Relaxed structures from a DFT study of the reaction GeH3CH3(g) → GeH2CH3* + H* (dissociative adsorption) at the two atoms of one dimer (bare Si and bare Si) on clean Si(001)-2×1

They can include metastable forms and reference structures, such as a clean host or a free molecule. Learned potentials proposed many of the starting structures, and made any amorphous part.

A molecule (1 C, 1 Ge and 6 H atoms), relaxed in r2SCAN+rVV10:
8
pbc="F F F"
Ge 0.003 -0.002 0.914
C -0.003 0.002 -1.031
H -1.023 0.074 -1.404
H 0.568 0.849 -1.407
H 0.443 -0.917 -1.41
H 1.43 -0.124 1.441
H -0.602 1.292 1.45
H -0.815 -1.175 1.447

A slab (1 C, 1 Ge, 38 H and 112 Si atoms), relaxed in r2SCAN+rVV10 with the first 64 atoms held:
152
Lattice="15.3748 0 0 0 15.3748 0 0 0 27.5" pbc="T T F"
H 1.922 0.789 6
H 5.766 0.789 6
H 9.609 0.789 6
H 13.453 0.789 6
H 1.922 3.055 6
H 5.766 3.055 6
H 9.609 3.055 6
H 13.453 3.055 6
H 1.922 4.633 6
H 5.766 4.633 6
H 9.609 4.633 6
H 13.453 4.633 6
H 1.922 6.899 6
H 5.766 6.899 6
H 9.609 6.899 6
H 13.453 6.899 6
H 1.922 8.476 6
H 5.766 8.476 6
H 9.609 8.476 6
H 13.453 8.476 6
H 1.922 10.742 6
H 5.766 10.742 6
H 9.609 10.742 6
H 13.453 10.742 6
H 1.922 12.32 6
H 5.766 12.32 6
H 9.609 12.32 6
H 13.453 12.32 6
H 1.922 14.586 6
H 5.766 14.586 6
H 9.609 14.586 6
H 13.453 14.586 6
Si 1.922 1.922 6.968
Si 5.766 1.922 6.968
Si 9.609 1.922 6.968
Si 13.453 1.922 6.968
Si 1.922 5.766 6.968
Si 5.766 5.766 6.968
Si 9.609 5.766 6.968
Si 13.453 5.766 6.968
Si 1.922 9.609 6.968
Si 5.766 9.609 6.968
Si 9.609 9.609 6.968
Si 13.453 9.609 6.968
Si 1.922 13.453 6.968
Si 5.766 13.453 6.968
Si 9.609 13.453 6.968
Si 13.453 13.453 6.968
Si 0 1.922 8.327
Si 3.844 1.922 8.327
Si 7.687 1.922 8.327
Si 11.531 1.922 8.327
Si 0 5.766 8.327
Si 3.844 5.766 8.327
Si 7.687 5.766 8.327
Si 11.531 5.766 8.327
Si 0 9.609 8.327
Si 3.844 9.609 8.327
Si 7.687 9.609 8.327
Si 11.531 9.609 8.327
Si 0 13.453 8.327
Si 3.844 13.453 8.327
Si 7.687 13.453 8.327
Si 11.531 13.453 8.327
Si 3.861 0 9.688
Si 7.625 0 9.681
Si 11.546 0 9.686
Si 15.311 0 9.682
Si 3.903 3.842 9.679
Si 7.674 3.841 9.684
Si 11.588 3.843 9.689
Si 15.347 3.844 9.688
Si 3.859 7.687 9.684
Si 7.638 7.687 9.678
Si 11.563 7.687 9.677
Si 15.311 7.688 9.681
Si 3.902 11.533 9.678
Si 7.674 11.533 9.684
Si 11.589 11.531 9.688
Si 15.348 11.53 9.689
Si 1.89 0 10.942
Si 9.576 -0.001 10.942
Si 1.947 3.841 10.936
Si 1.89 7.687 10.942
Si 9.598 7.684 10.928
Si 1.948 11.532 10.936
Si 9.633 3.839 10.956
Si 9.633 11.534 10.954
Si 5.741 0.001 11.145
Si 13.426 0 11.142
Si 5.793 3.835 11.131
Si 5.747 7.686 11.126
Si 13.434 7.688 11.146
Si 5.792 11.54 11.13
Si 13.472 3.852 11.155
Si 13.472 11.523 11.155
Si 1.925 1.923 12.268
Si 9.606 1.913 12.278
Si 1.919 5.761 12.263
Si 9.674 5.771 12.259
Si 1.921 9.612 12.266
Si 9.679 9.599 12.252
Si 1.927 13.451 12.267
Si 9.608 13.459 12.278
Si 5.755 5.763 12.526
Si 5.752 9.611 12.523
Si 5.773 1.924 12.556
Si 13.455 1.92 12.552
Si 13.431 5.775 12.569
Si 13.431 9.601 12.568
Si 5.772 13.452 12.553
Si 13.454 13.455 12.552
Si 7.804 5.773 13.74
Si 7.807 9.599 13.725
Si 0.11 1.817 13.805
Si 7.796 1.803 13.823
Si 3.742 2.035 13.804
Si 11.43 2.016 13.808
Si 3.736 5.654 13.792
Si 11.404 5.802 13.834
Si 0.101 5.872 13.798
Si 0.101 9.501 13.799
Si 11.405 9.575 13.832
Si 3.739 9.725 13.799
Si 3.743 13.347 13.803
Si 11.43 13.359 13.81
Si 0.111 13.56 13.801
Si 7.794 13.575 13.82
Si 2.863 0.004 14.537
Si 0.992 3.848 14.539
Si 8.749 3.8 14.537
Si 2.86 7.689 14.52
Si 0.99 11.527 14.535
Si 8.745 11.575 14.524
Si 10.529 0.001 14.55
Si 8.767 7.687 14.711
Si 10.954 3.883 15.193
Si 10.944 11.491 15.192
Si 0.64 -0.001 15.258
Si 8.303 0 15.29
Si 3.223 3.849 15.266
Si 0.644 7.687 15.25
Si 11.054 7.69 15.262
Si 3.218 11.535 15.266
H 5.593 7.314 15.972
H 8.025 7.693 16.329
H 6.252 10.316 16.478
Ge 6.568 7.867 17.005
C 6.342 9.743 17.4
H 5.426 9.871 17.977
H 7.188 10.11 17.98
H 6.693 6.963 18.224

A slab (1 C, 1 Ge, 38 H and 112 Si atoms), relaxed in r2SCAN+rVV10 with the first 64 atoms held:
152
Lattice="15.3748 0 0 0 15.3748 0 0 0 27.5" pbc="T T F"
H 1.922 0.789 6
H 5.766 0.789 6
H 9.609 0.789 6
H 13.453 0.789 6
H 1.922 3.055 6
H 5.766 3.055 6
H 9.609 3.055 6
H 13.453 3.055 6
H 1.922 4.633 6
H 5.766 4.633 6
H 9.609 4.633 6
H 13.453 4.633 6
H 1.922 6.899 6
H 5.766 6.899 6
H 9.609 6.899 6
H 13.453 6.899 6
H 1.922 8.476 6
H 5.766 8.476 6
H 9.609 8.476 6
H 13.453 8.476 6
H 1.922 10.742 6
H 5.766 10.742 6
H 9.609 10.742 6
H 13.453 10.742 6
H 1.922 12.32 6
H 5.766 12.32 6
H 9.609 12.32 6
H 13.453 12.32 6
H 1.922 14.586 6
H 5.766 14.586 6
H 9.609 14.586 6
H 13.453 14.586 6
Si 1.922 1.922 6.968
Si 5.766 1.922 6.968
Si 9.609 1.922 6.968
Si 13.453 1.922 6.968
Si 1.922 5.766 6.968
Si 5.766 5.766 6.968
Si 9.609 5.766 6.968
Si 13.453 5.766 6.968
Si 1.922 9.609 6.968
Si 5.766 9.609 6.968
Si 9.609 9.609 6.968
Si 13.453 9.609 6.968
Si 1.922 13.453 6.968
Si 5.766 13.453 6.968
Si 9.609 13.453 6.968
Si 13.453 13.453 6.968
Si 0 1.922 8.327
Si 3.844 1.922 8.327
Si 7.687 1.922 8.327
Si 11.531 1.922 8.327
Si 0 5.766 8.327
Si 3.844 5.766 8.327
Si 7.687 5.766 8.327
Si 11.531 5.766 8.327
Si 0 9.609 8.327
Si 3.844 9.609 8.327
Si 7.687 9.609 8.327
Si 11.531 9.609 8.327
Si 0 13.453 8.327
Si 3.844 13.453 8.327
Si 7.687 13.453 8.327
Si 11.531 13.453 8.327
Si 3.861 0 9.685
Si 7.625 0 9.681
Si 11.549 0 9.684
Si 15.311 0 9.682
Si 3.909 3.844 9.682
Si 7.671 3.843 9.684
Si 11.591 3.844 9.685
Si 15.357 3.844 9.686
Si 3.861 7.687 9.685
Si 7.623 7.687 9.68
Si 11.545 7.687 9.685
Si 15.309 7.687 9.681
Si 3.91 11.531 9.681
Si 7.673 11.532 9.685
Si 11.592 11.531 9.684
Si 15.357 11.531 9.686
Si 1.891 0 10.94
Si 1.953 3.844 10.94
Si 9.636 3.846 10.945
Si 1.889 7.687 10.938
Si 9.575 7.686 10.94
Si 1.955 11.532 10.939
Si 9.638 11.528 10.946
Si 9.58 15.372 10.939
Si 5.738 0 11.14
Si 13.425 -0.001 11.142
Si 5.796 3.846 11.14
Si 13.479 3.844 11.144
Si 5.738 7.688 11.14
Si 13.424 7.687 11.14
Si 5.797 11.53 11.14
Si 13.48 11.532 11.144
Si 1.924 1.922 12.267
Si 9.608 1.919 12.263
Si 1.922 5.767 12.268
Si 9.606 5.765 12.267
Si 1.924 9.609 12.264
Si 9.607 9.606 12.267
Si 1.925 13.453 12.268
Si 9.611 13.454 12.27
Si 5.77 1.923 12.546
Si 5.777 5.768 12.549
Si 5.777 9.609 12.548
Si 5.771 13.452 12.547
Si 13.454 1.92 12.551
Si 13.447 5.767 12.552
Si 13.448 9.608 12.55
Si 13.452 13.454 12.554
Si 0.109 1.815 13.804
Si 7.796 1.817 13.799
Si 3.743 2.031 13.799
Si 11.422 2.021 13.799
Si 3.745 5.66 13.798
Si 11.405 5.675 13.781
Si 0.103 5.875 13.803
Si 7.799 5.893 13.812
Si 0.106 9.508 13.796
Si 7.799 9.487 13.809
Si 3.745 9.719 13.795
Si 11.408 9.702 13.781
Si 3.745 13.345 13.801
Si 11.425 13.344 13.81
Si 0.109 13.563 13.805
Si 7.796 13.557 13.804
Si 2.867 0.001 14.537
Si 0.993 3.847 14.534
Si 8.67 3.855 14.522
Si 2.868 7.69 14.534
Si 0.996 11.534 14.533
Si 8.678 11.52 14.526
Si 10.529 15.37 14.54
Si 10.621 7.688 14.717
Si 10.894 3.846 15.231
Si 10.9 11.514 15.243
Si 0.643 0.002 15.26
Si 8.305 0.001 15.262
Si 3.217 3.847 15.256
Si 0.64 7.695 15.251
Si 8.293 7.693 15.315
Si 3.22 11.53 15.258
H 11.488 7.816 16.212
H 13.214 5.384 16.917
H 14.056 6.827 17.539
C 13.222 6.145 17.696
H 10.299 6.247 17.749
Ge 11.548 7.102 17.672
H 11.477 8.329 18.569
H 13.325 5.657 18.667

A slab (1 C, 1 Ge, 38 H and 112 Si atoms), relaxed in r2SCAN+rVV10 with the first 64 atoms held:
152
Lattice="15.3748 0 0 0 15.3748 0 0 0 27.5" pbc="T T F"
H 1.922 0.789 6
H 5.766 0.789 6
H 9.609 0.789 6
H 13.453 0.789 6
H 1.922 3.055 6
H 5.766 3.055 6
H 9.609 3.055 6
H 13.453 3.055 6
H 1.922 4.633 6
H 5.766 4.633 6
H 9.609 4.633 6
H 13.453 4.633 6
H 1.922 6.899 6
H 5.766 6.899 6
H 9.609 6.899 6
H 13.453 6.899 6
H 1.922 8.476 6
H 5.766 8.476 6
H 9.609 8.476 6
H 13.453 8.476 6
H 1.922 10.742 6
H 5.766 10.742 6
H 9.609 10.742 6
H 13.453 10.742 6
H 1.922 12.32 6
H 5.766 12.32 6
H 9.609 12.32 6
H 13.453 12.32 6
H 1.922 14.586 6
H 5.766 14.586 6
H 9.609 14.586 6
H 13.453 14.586 6
Si 1.922 1.922 6.968
Si 5.766 1.922 6.968
Si 9.609 1.922 6.968
Si 13.453 1.922 6.968
Si 1.922 5.766 6.968
Si 5.766 5.766 6.968
Si 9.609 5.766 6.968
Si 13.453 5.766 6.968
Si 1.922 9.609 6.968
Si 5.766 9.609 6.968
Si 9.609 9.609 6.968
Si 13.453 9.609 6.968
Si 1.922 13.453 6.968
Si 5.766 13.453 6.968
Si 9.609 13.453 6.968
Si 13.453 13.453 6.968
Si 0 1.922 8.327
Si 3.844 1.922 8.327
Si 7.687 1.922 8.327
Si 11.531 1.922 8.327
Si 0 5.766 8.327
Si 3.844 5.766 8.327
Si 7.687 5.766 8.327
Si 11.531 5.766 8.327
Si 0 9.609 8.327
Si 3.844 9.609 8.327
Si 7.687 9.609 8.327
Si 11.531 9.609 8.327
Si 0 13.453 8.327
Si 3.844 13.453 8.327
Si 7.687 13.453 8.327
Si 11.531 13.453 8.327
Si 3.863 0 9.69
Si 7.624 0 9.682
Si 11.546 0 9.684
Si 15.313 0 9.68
Si 3.902 3.841 9.68
Si 7.672 3.841 9.685
Si 11.587 3.844 9.687
Si 15.349 3.845 9.688
Si 3.859 7.687 9.686
Si 7.636 7.687 9.679
Si 11.562 7.687 9.677
Si 15.311 7.687 9.681
Si 3.904 11.533 9.68
Si 7.672 11.533 9.685
Si 11.588 11.531 9.687
Si 15.35 11.53 9.688
Si 1.891 0 10.942
Si 9.577 0.001 10.94
Si 1.948 3.844 10.938
Si 1.89 7.688 10.943
Si 9.596 7.686 10.928
Si 1.949 11.531 10.937
Si 9.632 3.84 10.954
Si 9.633 11.534 10.953
Si 5.742 0 11.149
Si 13.427 0 11.137
Si 5.791 3.832 11.134
Si 5.746 7.686 11.129
Si 13.433 7.688 11.144
Si 5.792 11.541 11.134
Si 13.472 3.855 11.152
Si 13.473 11.52 11.152
Si 1.922 1.924 12.267
Si 9.61 1.915 12.277
Si 1.919 5.764 12.269
Si 9.675 5.773 12.258
Si 1.919 9.613 12.267
Si 9.677 9.6 12.255
Si 1.926 13.451 12.267
Si 9.613 13.46 12.274
Si 13.455 1.921 12.542
Si 5.749 5.76 12.528
Si 5.751 9.611 12.528
Si 13.458 13.453 12.543
Si 5.772 1.922 12.565
Si 13.428 5.777 12.566
Si 13.431 9.6 12.567
Si 5.772 13.453 12.56
Si 7.802 5.763 13.734
Si 7.805 9.599 13.731
Si 0.103 1.817 13.8
Si 7.803 1.8 13.825
Si 3.735 2.03 13.806
Si 11.437 2.021 13.802
Si 3.736 5.652 13.804
Si 11.404 5.805 13.835
Si 0.096 5.875 13.799
Si 0.098 9.501 13.801
Si 11.405 9.569 13.832
Si 3.736 9.723 13.8
Si 3.739 13.346 13.807
Si 11.437 13.358 13.801
Si 0.108 13.555 13.8
Si 7.802 13.578 13.819
Si 2.844 0.001 14.535
Si 10.553 0.002 14.55
Si 0.98 3.848 14.538
Si 8.76 3.797 14.536
Si 2.857 7.688 14.528
Si 0.988 11.525 14.539
Si 8.756 11.576 14.513
Si 8.761 7.68 14.704
Si 10.965 3.884 15.195
Si 10.956 11.492 15.185
Si 3.208 3.842 15.268
Si 0.639 7.686 15.254
Si 11.045 7.689 15.268
Si 3.219 11.531 15.27
Si 0.62 15.373 15.257
Si 8.327 15.373 15.288
H 7.918 7.54 16.262
H 5.813 8.855 16.297
Ge 6.89 8.317 17.23
H 8.387 10.337 17.445
H 6.376 7.178 18.102
C 7.941 9.642 18.155
H 8.734 9.151 18.716
H 7.298 10.194 18.842
